Relaxed structures: amorphous SiO2/HfO2 with an oxide layer of 50% Li and 50% Tc

Each slab has the added oxide between SiO2 below and HfO2 above. Learned potentials melted, quenched and relaxed it. DFT then relaxed only its middle, for up to 12 steps.

A slab (Hf24Li4O112Si24Tc4), relaxed in r2SCAN:
168
Lattice="10.5 0 0 0 10.5 0 0 0 30" pbc="T T F"
O 7.251 0.693 5.28
O 0.292 7.362 5.311
O 4.544 0.043 5.364
O 1.915 9.595 5.436
O 9.718 9.804 5.396
O 3.735 7.748 5.505
O 0.119 4.393 5.729
O 5.562 2.706 5.754
Si 5.759 1.071 5.918
Si 0.486 8.895 5.881
Si 3.477 9.357 5.886
Si 8.717 0.44 6.012
O 9.642 1.796 6.011
O 4.323 5.068 6.011
Si 0.344 5.976 6.208
Si 3.5 6.407 6.468
Si 5.507 4.121 6.626
Si 10.071 3.192 6.723
O 1.92 6.02 6.685
O 6.832 5.11 6.758
O 9.479 6.137 7.137
O 5.866 0.78 7.514
O 8.721 3.647 7.488
O 0.529 8.757 7.515
O 3.595 9.379 7.515
O 8.28 10.356 7.484
Si 8.234 5.179 7.625
O 0.654 3.058 7.939
O 4.152 6.838 7.894
O 6.113 8.684 7.9
O 5.189 3.599 8.134
Si 6.819 10.139 8.167
O 2.999 1.975 8.265
Si 4.563 8.34 8.319
O 0.574 0.648 8.511
Si 1.462 1.958 8.761
Si 0.458 9.596 8.887
Si 4.139 2.817 9.121
O 7.828 5.542 9.141
O 7.197 0.036 9.724
O 9.606 9.302 9.713
Li 3.049 5.726 9.905
O 1.205 6.287 9.892
O 4.398 8.43 9.92
O 1.658 9.205 9.895
O 4.952 1.684 9.95
O 3.336 3.819 10.081
O 1.363 2.078 10.365
Si 7.949 5.951 10.688
O 8.034 7.56 10.808
Si 7.93 0.662 11.069
O 9.33 1.524 11.085
Si 9.126 8.662 11.108
Si 0.452 5.998 11.21
O 9.395 5.471 11.284
Si 5.139 1.329 11.517
O 6.657 5.52 11.53
Si 4.335 8.739 11.514
Si 1.401 9.107 11.486
Si 0.418 1.576 11.602
O 0.079 8.012 11.746
O 6.759 1.48 11.825
O 3.97 5.525 11.767
O 4.885 10.224 11.818
O 0.815 0.017 12.002
O 8.352 9.813 11.957
O 2.799 8.606 12.089
Hf 2.806 3.787 12.206
O 5.313 7.718 12.308
O 4.145 2.241 12.35
O 1.207 5.247 12.377
Si 5.345 6.05 12.382
O 0.899 2.639 12.683
Li 10.429 4.119 13.343
Li 6.64 9.383 13.464
O 5.547 5.558 13.906
O 3.321 4.138 14.06
O 7.489 8.054 14.448
O 6.289 0.59 14.645
Si 4.584 4.674 14.887
O 9.801 3.81 15.07
O 5.548 3.305 15.258
O 1.403 2.142 15.669
Tc 5.755 1.631 15.886
O 9.485 6.809 15.944
Tc 8.166 7.847 16.034
O 4.232 5.423 16.229
Tc 0.473 3.408 16.272
O 1.315 8.867 16.276
O 4.295 1.054 16.449
O 1.466 4.828 16.541
O 4.003 8.792 16.525
O 8.689 9.345 16.593
O 6.864 1.576 17.18
O 6.966 7.206 17.154
Tc 2.568 8.766 17.379
O 10.182 2.882 17.686
O 3.094 3.067 17.853
Hf 3.212 4.97 17.913
O 2.424 7.245 18.274
O 2.447 10.125 18.51
O 8.093 5.146 18.946
O 4.889 5.298 19.065
O 5.071 0.227 19.187
O 8.558 0.446 19.233
O 5.325 2.702 19.172
Hf 6.726 6.642 19.203
Hf 3.535 1.705 19.251
O 1.642 5.077 19.293
Li 10.137 1.721 19.39
Hf 6.805 1.337 19.573
O 5.277 7.947 19.601
O 1.556 1.673 19.842
O 8.003 7.925 19.958
O 0.265 8.586 20.223
Hf 1.603 6.877 20.443
O 10.078 3.165 20.583
Hf 8.806 9.542 20.638
Hf 5.262 4.111 20.653
Hf 8.637 4.484 20.672
O 2.858 8.507 20.737
Hf 4.793 9.397 20.718
Hf 1.528 10.162 20.681
O 7.138 2.995 20.765
O 3.441 3.144 20.766
Hf 1.464 3.752 20.802
O 6.77 0.035 21.143
O 6.712 5.628 21.145
O 3.398 0.455 21.178
O 10.451 5.734 21.2
O 10.268 0.392 21.288
O 3.033 5.753 21.28
O 1.536 4.428 22.835
O 5.035 4.426 22.833
O 8.533 4.428 22.836
O 1.537 9.678 22.832
O 5.034 9.675 22.834
O 8.533 9.678 22.831
O 1.536 1.704 23.028
O 5.035 1.702 23.028
O 8.534 1.704 23.027
O 1.534 6.953 23.026
O 5.035 6.95 23.028
O 8.534 6.952 23.027
Hf 3.284 0.587 23.319
Hf 6.784 0.587 23.318
Hf 10.285 0.59 23.315
Hf 3.283 5.837 23.316
Hf 6.783 5.837 23.319
Hf 10.284 5.838 23.319
Hf 1.536 3.173 24.419
Hf 5.035 3.172 24.417
Hf 8.535 3.173 24.418
Hf 1.536 8.423 24.415
Hf 5.035 8.421 24.417
Hf 8.535 8.423 24.415
O 3.285 2.023 24.845
O 6.785 2.023 24.844
O 10.285 2.025 24.843
O 3.285 4.464 24.79
O 6.782 4.464 24.791
O 10.284 4.466 24.791
O 3.284 7.272 24.841
O 6.785 7.273 24.844
O 10.285 7.276 24.843
O 3.284 9.714 24.791
O 6.785 9.714 24.79
O 10.284 9.716 24.784

A slab (Hf24Li4O112Si24Tc4), relaxed in r2SCAN:
168
Lattice="10.5 0 0 0 10.5 0 0 0 30" pbc="T T F"
O 6.674 5.241 5.275
O 9.338 4.465 5.415
O 5.724 2.921 5.519
O 8.583 6.984 5.504
O 5.652 0.36 5.648
O 3.814 4.537 5.73
O 0.122 8.522 5.746
O 7.84 9.416 5.742
O 0.932 2.723 5.791
Si 8.158 5.497 5.904
O 5.369 8.294 5.895
O 1.144 0.239 5.989
Si 5.435 4.437 5.973
O 3.397 1.702 6.082
O 3.029 6.829 6.111
Si 9.041 8.372 6.16
Si 5.002 1.686 6.265
Si 6.322 9.556 6.308
Si 0.051 3.935 6.369
Si 1.845 1.586 6.492
O 1.177 5.092 6.591
O 2.973 9.179 6.636
Si 1.333 9.261 6.593
Si 2.759 5.348 6.692
Si 4.019 7.942 6.726
O 5.596 4.886 7.535
O 8.157 5.403 7.532
O 5.412 1.902 7.81
O 9.838 3.473 7.764
O 8.956 8.503 7.782
O 6.14 9.698 7.926
O 1.737 1.59 8.111
O 0.969 8.95 8.15
O 4.577 7.365 8.163
O 3.217 5.222 8.275
Si 8.679 4.283 8.582
Si 4.744 5.787 8.588
O 9.903 0.354 8.844
Si 9.995 9.21 8.795
O 7.448 3.324 9.04
Si 6.186 2.331 9.162
Si 0.729 1.201 9.346
Si 6.093 9.991 9.524
O 6.865 0.961 9.741
O 9.411 4.744 9.948
O 5.353 5.713 10.026
O 0.243 2.472 10.151
O 5.106 2.948 10.212
O 4.693 10.116 10.187
O 10.127 8.71 10.331
O 7.074 8.929 10.316
O 1.441 0.131 10.423
Li 3.098 9.593 10.498
Si 9.882 3.569 11.024
Li 8.057 1.386 11.162
Si 0.635 9.505 11.359
Si 5.324 6.12 11.589
Si 4.702 3.266 11.746
O 8.654 2.949 11.77
O 4.151 7.214 11.809
Si 7.091 8.362 11.83
O 1.851 8.506 11.823
O 3.084 3.361 11.896
O 6.731 6.807 11.927
O 0.486 4.114 12.063
O 5.218 4.691 12.328
O 10.287 10.351 12.448
O 2.164 5.876 12.547
O 5.475 2.123 12.647
Si 1.956 4.292 12.635
O 8.477 8.602 12.57
Si 2.761 7.372 12.665
O 5.955 9.167 12.749
O 7.67 0.609 12.837
O 3.866 0.151 13.108
Si 8.863 10.048 13.231
Tc 5.517 0.36 13.264
Li 8.234 2.646 13.552
O 1.972 3.794 14.208
O 2.99 7.776 14.171
O 9.983 2.417 14.654
O 0.377 8.481 14.662
O 8.902 9.953 14.821
O 5.771 0.452 14.9
O 7.468 3.899 14.852
O 8.377 7.154 15.046
O 5.559 5.806 15.23
Tc 0.531 3.558 15.351
O 10.213 5.014 15.495
Tc 9.375 8.298 15.741
Hf 1.931 7.74 15.9
Tc 6.372 4.548 15.99
O 5.201 3.373 16.351
O 0.005 7.434 16.784
O 1.028 3.021 16.857
O 2.384 6.112 16.907
O 2.606 9.142 16.99
O 8.468 8.99 17.117
Li 5.54 1.536 17.286
O 7.365 1.909 17.3
O 7.188 5.269 17.417
O 4.572 0.28 18.648
O 3.996 4.27 18.787
Hf 2.861 5.881 18.801
O 4.337 7.378 18.79
O 9.626 0.466 18.893
Hf 3.242 9.252 18.875
Hf 8.104 1.965 18.989
O 9.507 7.292 18.979
O 9.003 3.918 19.05
Hf 8.087 5.787 19.241
Hf 8.517 9.2 19.18
O 1.947 7.695 19.563
O 7.114 7.746 19.602
O 7.215 0.074 19.824
O 6.357 2.482 19.909
O 1.179 5.363 19.912
O 1.933 10.226 19.93
O 1.221 2.413 20.141
O 6.47 5.394 20.306
Hf 5.352 0.641 20.407
Hf 4.992 3.894 20.408
Hf 0.371 0.673 20.482
Hf 10.479 3.831 20.494
Hf 0.296 7.232 20.488
Hf 5.379 7.269 20.481
O 4.484 9.167 20.841
O 9.703 9.114 20.873
O 4.101 2.154 21.026
O 9.282 2.151 21.021
O 9.319 5.711 20.993
O 3.999 5.755 20.972
O 0.086 0.428 22.618
O 5.335 0.42 22.613
O 0.08 3.937 22.614
O 5.329 3.923 22.608
O 0.088 7.442 22.625
O 5.336 7.418 22.616
O 2.805 0.426 22.81
O 8.055 0.427 22.814
O 2.799 3.926 22.801
O 8.052 3.932 22.808
O 2.806 7.429 22.813
O 8.058 7.431 22.82
Hf 3.916 2.177 23.09
Hf 9.165 2.181 23.095
Hf 3.92 5.675 23.091
Hf 9.17 5.681 23.104
Hf 3.921 9.176 23.096
Hf 9.174 9.181 23.108
Hf 1.332 0.43 24.203
Hf 6.581 0.424 24.201
Hf 1.332 3.929 24.198
Hf 6.577 3.925 24.196
Hf 1.337 7.431 24.208
Hf 6.583 7.424 24.204
O 0.031 2.188 24.569
O 2.475 2.18 24.62
O 5.28 2.176 24.567
O 7.722 2.177 24.619
O 0.039 5.685 24.578
O 2.482 5.675 24.619
O 5.285 5.669 24.57
O 7.727 5.674 24.629
O 0.037 9.189 24.589
O 2.481 9.181 24.625
O 5.286 9.173 24.574
O 7.727 9.178 24.631

A slab (Hf24Li4O112Si24Tc4), relaxed in r2SCAN:
168
Lattice="10.5 0 0 0 10.5 0 0 0 30" pbc="T T F"
O 9.456 5.36 5.328
O 6.75 5.894 5.35
O 4.896 7.964 5.324
O 4.37 0.25 5.625
O 0.571 7.324 5.625
O 1.628 4.806 5.711
O 2.514 9.02 5.726
O 4.18 5.397 5.782
Si 5.356 6.507 5.943
Si 4.083 9.208 6.048
O 6.089 2.103 6.091
O 3.513 2.834 6.069
Si 0.357 5.767 6.064
O 0.042 10.028 6.079
Si 8.049 5.33 6.155
Si 1.043 8.726 6.285
Si 4.574 1.642 6.442
Si 3.06 4.377 6.383
O 7.927 3.803 6.663
O 8.487 1.21 6.86
Si 7.349 2.369 7.072
Si 9.803 0.37 7.282
O 8.207 6.273 7.475
O 5.62 6.753 7.526
O 4.476 9.098 7.629
O 0.142 5.611 7.684
O 1.114 8.47 7.877
O 4.504 1.344 8.047
O 0.369 1.413 7.987
O 2.906 4.525 8.006
Li 1.059 3.1 8.209
O 9.441 9.755 8.411
Si 4.758 7.742 8.463
O 6.78 2.412 8.608
Si 9.351 6.058 8.589
O 3.315 7.041 8.63
Si 0.017 8.71 9.035
Si 5.22 2.548 9.069
O 4.774 4.104 9.183
Si 3.482 5.345 9.342
O 9.061 4.702 9.444
O 9.705 7.354 9.469
O 5.269 8.108 9.994
O 2.02 4.79 10.106
O 0.934 9.207 10.246
O 5.226 2.219 10.706
O 4.229 5.892 10.806
Si 9.049 4.051 10.915
O 9.584 2.553 11.313
O 7.47 4.004 11.29
Si 4.777 7.312 11.367
Li 2.748 2.338 11.542
Si 1.33 5.093 11.516
Si 0.835 10.144 11.526
O 9.76 0.054 11.572
O 10.235 4.903 11.65
O 2.037 0.657 11.726
Si 6.414 2.815 11.698
O 1.71 6.633 11.836
O 7.309 1.473 11.888
Si 8.901 1.302 12.102
O 3.609 8.053 12.315
Li 3.463 9.975 12.335
O 6.098 7.311 12.367
O 2.181 4.062 12.527
O 1.059 9.033 12.761
O 5.711 3.449 12.995
Tc 1.914 7.561 13.438
O 7.357 9.444 13.463
O 8.965 1.112 13.733
O 0.308 6.536 13.692
Si 6.757 7.924 13.729
Si 2.664 4.412 14.033
O 2.909 5.978 14.099
O 3.135 9.62 14.287
O 8.026 7.09 14.372
Si 8.265 10.343 14.467
O 3.838 3.519 14.617
Si 5.495 3.715 14.6
O 1.315 3.899 14.869
O 5.636 8.025 14.9
O 1.472 7.883 15.097
Hf 9.803 7.357 15.218
O 9.439 9.408 15.178
O 6.37 2.623 15.345
O 5.74 5.172 15.252
O 1.857 1.202 15.517
O 7.506 0.21 15.847
Tc 2.971 10.463 15.771
O 4.584 0.544 16.073
O 10.013 5.425 16.3
O 9.735 2.706 16.426
Tc 0.364 3.911 16.357
Hf 5.561 6.775 16.404
Hf 6.113 1.556 17.01
O 2.406 9.409 16.978
O 9.888 7.932 17.165
O 7.1 7.935 17.32
Hf 8.748 9.732 17.321
O 4.004 7.314 17.391
O 4.963 3.1 17.624
O 1.391 3.788 17.675
O 7.586 0.782 18.212
O 9.984 0.182 18.431
O 5.947 6.088 18.536
O 5 0.812 18.637
O 2.088 1.234 18.604
O 1.589 6.272 18.667
O 8.58 6.071 18.81
Hf 3.661 2.332 18.929
Hf 10.436 7.204 19.048
Hf 3.007 7.678 19.048
Tc 7.155 7.417 19.151
O 8.565 8.572 19.248
O 9.296 3.153 19.58
O 1.145 8.683 19.612
Hf 8.85 1.256 19.811
O 6.054 8.628 19.793
O 3.528 9.365 19.973
Hf 1.728 0.066 20.148
O 3.617 3.968 20.059
Hf 5.191 5.068 20.321
O 6.805 3.974 20.369
Hf 8.627 4.779 20.395
Hf 5.241 10.453 20.38
Li 2.021 5.137 20.476
O 3.72 6.58 20.612
O 0.09 1.044 20.844
O 7.015 0.983 20.791
O 3.588 1.251 20.789
O 10.27 6.171 20.77
O 7.063 6.515 20.78
O 1.757 5.172 22.443
O 5.264 5.172 22.445
O 8.758 5.169 22.447
O 1.757 10.421 22.443
O 5.267 10.421 22.444
O 8.758 10.42 22.447
O 1.756 2.445 22.636
O 5.259 2.446 22.638
O 8.756 2.444 22.644
O 1.759 7.696 22.635
O 5.261 7.696 22.639
O 8.759 7.695 22.641
Hf 0.007 1.33 22.93
Hf 3.509 1.332 22.927
Hf 7.008 1.329 22.932
Hf 0.008 6.581 22.929
Hf 3.51 6.582 22.927
Hf 7.01 6.58 22.931
Hf 1.758 3.916 24.025
Hf 5.259 3.916 24.027
Hf 8.758 3.915 24.03
Hf 1.76 9.166 24.026
Hf 5.262 9.166 24.028
Hf 8.761 9.165 24.03
O 0.007 5.208 24.401
O 3.508 5.208 24.397
O 7.008 5.206 24.404
O 0.009 10.458 24.402
O 3.51 10.459 24.396
O 7.009 10.456 24.406
O 0.009 2.768 24.454
O 3.507 2.768 24.451
O 7.006 2.765 24.457
O 0.012 8.018 24.453
O 3.51 8.018 24.452
O 7.01 8.015 24.457

A slab (Hf24Li4O112Si24Tc4), relaxed in r2SCAN:
168
Lattice="10.5 0 0 0 10.5 0 0 0 30" pbc="T T F"
O 3.771 7.743 5.279
O 9.585 5.311 5.383
O 9.465 2.635 5.506
O 9.933 0.17 5.558
O 1.26 6.575 5.556
O 5.697 9.625 5.56
O 1.648 9.165 5.657
O 7.476 1.032 5.92
O 9.752 8.157 5.936
Si 2.315 7.725 5.976
Si 10.224 6.617 6.121
O 6.062 6.858 6.051
Si 5.131 8.196 6.066
Si 9.016 1.282 6.274
O 4.958 1.707 6.257
Si 9.757 3.975 6.311
Si 0.182 9.459 6.273
Si 6.038 0.501 6.383
O 5.662 4.224 6.625
O 0.708 3.971 7.028
Si 4.71 3.021 7.195
O 3.136 3.356 7.223
Si 5.891 5.716 7.225
O 8.655 4.036 7.5
O 2.402 7.455 7.586
O 4.741 8.423 7.637
O 9.818 6.382 7.693
O 0.458 9.829 7.849
O 6.136 0.165 7.943
O 9.345 1.273 7.894
Si 1.774 3.389 8.093
O 4.539 5.926 8.116
O 7.151 5.95 8.214
Si 8.667 5.42 8.334
Si 3.788 7.325 8.393
O 1.317 1.88 8.524
Si 0.189 0.711 8.683
O 5.104 2.772 8.739
O 1.769 4.402 9.386
Si 6.03 10.406 9.514
O 4.442 10.213 9.808
O 8.955 5.338 9.917
O 3.657 7.662 9.939
O 6.735 9.044 10.147
O 0.088 0.33 10.226
O 6.559 1.246 10.264
Si 5.536 2.552 10.276
O 6.275 3.979 10.57
Si 3.772 9.078 10.729
Si 1.512 5.026 10.868
O 1.323 6.651 11.023
O 2.348 9.595 11.144
O 6.362 6.589 11.344
O 4.418 2.248 11.352
Si 9.257 5.245 11.502
Si 6.32 8.2 11.484
Si 0.947 10.341 11.536
O 0.156 4.386 11.551
Li 2.616 2.249 11.722
O 2.805 4.57 11.714
Si 6.426 5.007 11.787
O 4.832 8.719 11.932
O 0.126 9.027 12.074
O 9.553 6.69 12.191
Si 0.478 7.462 12.196
O 7.952 4.722 12.316
O 1.298 1.07 12.452
O 7.338 8.648 12.69
O 5.259 4.698 12.884
Li 4.678 1.794 13.13
Si 3.663 4.354 13.088
O 1.295 7.311 13.611
O 3.281 2.938 13.702
Li 1.782 1.79 14.034
O 3.167 5.518 14.149
Tc 7.547 8.62 14.515
O 0.45 5.057 14.555
Si 1.734 6.146 14.632
O 5.136 1.324 15.009
O 8.26 7.176 15.012
O 8.504 9.923 15.004
O 6.021 8.731 15.236
O 1.426 0.49 15.498
O 9.169 3.759 16.031
Li 3.586 5.186 16.103
O 1.902 6.212 16.215
Tc 0.022 4.698 16.331
O 4.899 3.724 16.406
Tc 4.928 2.016 16.546
O 0.189 8.738 16.497
Tc 0.723 10.276 16.863
O 1.154 3.635 16.967
O 3.438 1.489 17.239
O 9.927 0.766 17.49
O 6.252 1.448 17.498
O 9.963 5.884 17.482
O 1.841 10.169 18.201
O 4.561 5.149 19.344
O 4.65 10.405 19.339
O 1.066 2.065 19.436
O 4.601 2.414 19.407
O 8.045 2.43 19.397
O 1.167 5.029 19.395
O 8.009 5.154 19.384
O 1.103 7.542 19.42
O 4.576 7.601 19.426
O 8.055 7.604 19.398
O 8.001 10.417 19.372
Hf 2.979 1.133 19.512
Hf 9.628 1.202 19.576
Hf 9.825 6.239 19.632
Hf 6.328 1.063 19.717
Hf 2.828 6.247 19.791
Hf 6.316 6.32 19.787
O 10.041 10.065 20.713
Hf 4.568 8.996 20.845
Hf 8.094 8.965 20.835
O 2.67 10.075 20.823
Hf 1.095 3.613 20.867
Hf 4.578 3.741 20.909
Hf 8.055 3.766 20.908
Hf 1.087 8.802 20.952
O 9.851 4.815 21.085
O 2.833 4.833 21.228
O 6.298 4.884 21.213
O 6.324 10.074 21.164
O 2.861 2.293 21.295
O 9.788 2.308 21.334
O 9.814 7.552 21.346
O 6.328 2.329 21.353
O 2.844 7.548 21.386
O 6.34 7.582 21.361
O 1.073 3.457 23.02
O 4.579 3.457 23.014
O 8.077 3.458 23.017
O 1.078 8.708 23.031
O 4.58 8.709 23.031
O 8.081 8.711 23.032
O 1.077 0.93 23.218
O 4.578 0.929 23.217
O 8.078 0.93 23.225
O 1.079 6.182 23.218
O 4.579 6.183 23.214
O 8.078 6.185 23.219
Hf 2.828 2.047 23.501
Hf 6.327 2.045 23.502
Hf 9.827 2.048 23.506
Hf 2.829 7.299 23.512
Hf 6.328 7.3 23.511
Hf 9.829 7.301 23.513
Hf 1.077 4.711 24.605
Hf 4.578 4.71 24.599
Hf 8.076 4.709 24.603
Hf 1.078 9.964 24.613
Hf 4.577 9.964 24.614
Hf 8.078 9.962 24.617
O 2.828 0.614 25.035
O 6.324 0.611 25.038
O 9.829 0.613 25.039
O 2.829 3.418 24.97
O 6.326 3.416 24.971
O 9.824 3.417 24.978
O 2.829 5.858 25.032
O 6.325 5.857 25.032
O 9.827 5.858 25.032
O 2.828 8.67 24.985
O 6.329 8.668 24.986
O 9.831 8.67 24.988

A slab (Hf24Li4O112Si24Tc4), relaxed in r2SCAN:
168
Lattice="10.5 0 0 0 10.5 0 0 0 30" pbc="T T F"
O 0.125 0.099 5.19
O 0.422 7.996 5.247
O 2.744 9.601 5.396
O 8.546 9.056 5.493
O 8.246 1.367 5.614
Si 1.164 9.407 5.655
O 7.656 3.997 5.798
O 8.871 6.288 5.757
Si 9.131 0.048 5.896
Si 9.46 7.758 5.977
O 4.395 0.877 6.346
O 6.388 6.367 6.333
O 4.925 8.612 6.411
Si 7.702 5.45 6.533
Si 7.792 2.586 6.604
Si 3.871 9.848 6.581
O 3.899 6.18 7.054
Si 5.206 7.167 7.094
O 3.931 3.467 7.158
O 6.352 2.299 7.257
O 1.158 9.436 7.267
Si 4.771 2.083 7.389
O 9.299 10.493 7.526
O 9.624 7.905 7.613
O 8.867 2.793 7.815
Si 3.706 4.853 7.989
O 7.91 5.144 8.138
Si 10.282 9.322 8.073
O 3.472 9.816 8.169
O 2.251 5.004 8.688
O 5.641 7.363 8.659
O 4.45 1.598 8.903
Si 8.786 3.986 8.926
O 10.218 4.776 8.98
O 4.851 4.933 9.147
Li 9.062 6.595 9.364
Si 3.779 0.235 9.456
O 10.473 9.379 9.643
Si 1.125 4.796 9.811
Si 5.277 6.335 9.869
O 2.474 0.669 10.301
O 8.199 3.398 10.286
O 4.753 9.878 10.414
O 1.201 3.374 10.574
O 6.556 6.184 10.816
O 4.064 6.826 10.817
O 1.319 5.975 10.912
O 9.105 5.874 11.056
Si 10.159 9.645 11.223
O 9.063 0.315 11.392
O 9.419 8.364 11.772
Si 2.206 0.508 11.903
Si 8.267 3.309 11.925
O 1.076 9.844 11.991
Si 4.926 9.883 12.031
Si 0.89 3.183 12.167
Si 9.269 6.851 12.265
O 6.454 10.246 12.293
O 9.805 3.262 12.424
Si 6.763 5.865 12.412
Si 4.157 6.991 12.444
O 7.547 1.996 12.48
O 3.658 0.259 12.591
Si 7.912 0.438 12.596
O 1.546 1.793 12.601
O 7.343 4.406 12.648
Si 1.412 5.933 12.562
O 4.727 8.457 12.744
O 1.613 4.382 12.962
O 5.272 5.975 13.048
O 2.695 6.771 13.054
O 7.818 6.924 13.1
O 0.059 6.53 13.207
O 8.417 10.312 13.953
Li 7.501 8.646 14.15
Li 9.525 0.558 15.184
O 0.863 0.062 15.404
O 6.534 8.038 15.718
O 1.328 4.367 15.803
O 2.317 8.258 15.922
O 9.076 2.016 16.395
Tc 1.909 9.778 16.516
O 8.463 4.654 16.703
O 3.338 0.199 16.755
O 3.534 4.973 17.245
O 8.788 8.002 17.205
Tc 7.111 7.985 17.323
Tc 1.933 4.489 17.363
Tc 8.577 3.196 17.52
O 1.857 2.831 18.014
O 6.5 6.52 18.044
O 1.109 9.631 18.046
O 6.992 2.737 18.098
O 0.975 5.781 18.119
O 6.517 9.459 18.063
Li 3.758 1.05 18.425
O 9.823 3.337 18.734
O 5.104 0.991 19.791
O 2.451 0.905 19.864
O 10.426 0.872 19.928
O 5.068 4.429 19.885
O 2.441 7.988 19.938
O 10.418 7.999 19.94
O 7.607 0.942 20.046
O 2.112 4.461 20.027
O 7.596 4.486 19.982
O 5.169 7.96 19.99
O 7.651 7.959 19.95
Hf 1.142 2.519 20.073
Hf 1.196 6.398 20.141
Hf 6.305 2.708 20.23
Hf 6.265 6.186 20.233
Hf 6.344 9.712 20.249
Hf 1.048 9.676 20.252
O 10.08 5.976 21.301
Hf 9.002 0.946 21.441
O 10.087 2.859 21.402
Hf 3.668 4.441 21.418
Hf 8.973 7.931 21.416
Hf 3.744 0.952 21.459
Hf 8.826 4.434 21.533
Hf 3.77 7.971 21.468
O 4.831 2.698 21.688
O 4.816 6.158 21.695
O 10.088 9.688 21.726
O 4.877 9.758 21.7
O 2.284 2.617 21.838
O 7.539 2.703 21.922
O 7.55 6.226 21.922
O 2.308 6.253 21.888
O 2.323 9.719 21.895
O 7.584 9.661 21.907
O 3.45 0.946 23.571
O 8.702 0.948 23.582
O 8.701 4.45 23.584
O 3.45 4.453 23.576
O 3.449 7.946 23.573
O 8.702 7.944 23.582
O 0.923 0.946 23.769
O 6.175 0.947 23.772
O 0.92 4.45 23.763
O 6.176 4.448 23.773
O 0.92 7.944 23.769
O 6.174 7.948 23.775
Hf 2.039 2.699 24.05
Hf 7.292 2.697 24.063
Hf 2.04 6.197 24.055
Hf 7.292 6.199 24.067
Hf 2.038 9.695 24.052
Hf 7.29 9.698 24.065
Hf 4.7 0.946 25.157
Hf 9.957 0.946 25.163
Hf 4.704 4.448 25.16
Hf 9.958 4.447 25.164
Hf 4.7 7.947 25.161
Hf 9.955 7.945 25.167
O 3.407 2.698 25.525
O 8.662 2.697 25.537
O 3.406 6.206 25.534
O 8.659 6.203 25.543
O 3.407 9.699 25.526
O 8.663 9.699 25.536
O 0.605 2.7 25.58
O 5.849 2.697 25.584
O 0.604 6.192 25.587
O 5.848 6.196 25.588
O 0.605 9.694 25.586
O 5.849 9.698 25.588
